Relaxed crystal structures

HfBe4C3 (R-3m), relaxed in r2SCAN:
{"group": "R-3m", "cell": {"a": 3.148, "c": 23.174}, "sites": [["Hf", "3a", 0, 0, 0], ["Be", "6c", 0, 0, 0.1933], ["Be", "6c", 0, 0, 0.4191], ["C", "6c", 0, 0, 0.2728], ["C", "3b", 0, 0, 0.5]]}

Al3BC (P63mc), relaxed in r2SCAN:
{"group": "P6_3mc", "cell": {"a": 3.49, "c": 23.026}, "sites": [["Al", "2a", 0, 0, 0.0381], ["Al", "2b", "1/3", "2/3", 0.1156], ["Al", "2a", 0, 0, 0.2133], ["Al", "2b", "1/3", "2/3", 0.2888], ["Al", "2b", "1/3", "2/3", 0.8681], ["Al", "2b", "1/3", "2/3", 0.4624], ["B", "2b", "1/3", "2/3", 0.005], ["B", "2b", "1/3", "2/3", 0.7563], ["C", "2a", 0, 0, 0.1263], ["C", "2b", "1/3", "2/3", 0.3768]]}

ThAl4C4 (P4/n), relaxed in r2SCAN:
{"group": "P4/n", "origin": 2, "cell": {"a": 8.231, "c": 3.333}, "sites": [["Th", "2c", 0.25, 0.25, 0.2967], ["Al", "8g", 0.43, 0.6086, 0.2471], ["C", "8g", 0.6606, 0.4972, 0.2518]]}

ThAl4C4 (P-3m1), relaxed in r2SCAN:
{"group": "P-3m1", "cell": {"a": 3.473, "c": 11.365}, "sites": [["Th", "1a", 0, 0, 0], ["Al", "2d", "1/3", "2/3", 0.2232], ["Al", "2d", "1/3", "2/3", 0.5792], ["C", "2d", "1/3", "2/3", 0.8586], ["C", "2d", "1/3", "2/3", 0.3929]]}

ThAl4C4 (P2/m), relaxed in r2SCAN:
{"group": "P2/m", "cell": {"a": 5.86, "b": 3.489, "c": 6.324, "beta": 94.06}, "sites": [["Th", "1a", 0, 0, 0], ["Al", "2m", 0.3621, 0, 0.6637], ["Al", "2n", 0.8264, 0.5, 0.6127], ["C", "2m", 0.3026, 0, 0.319], ["C", "2n", 0.8295, 0.5, 0.269]]}
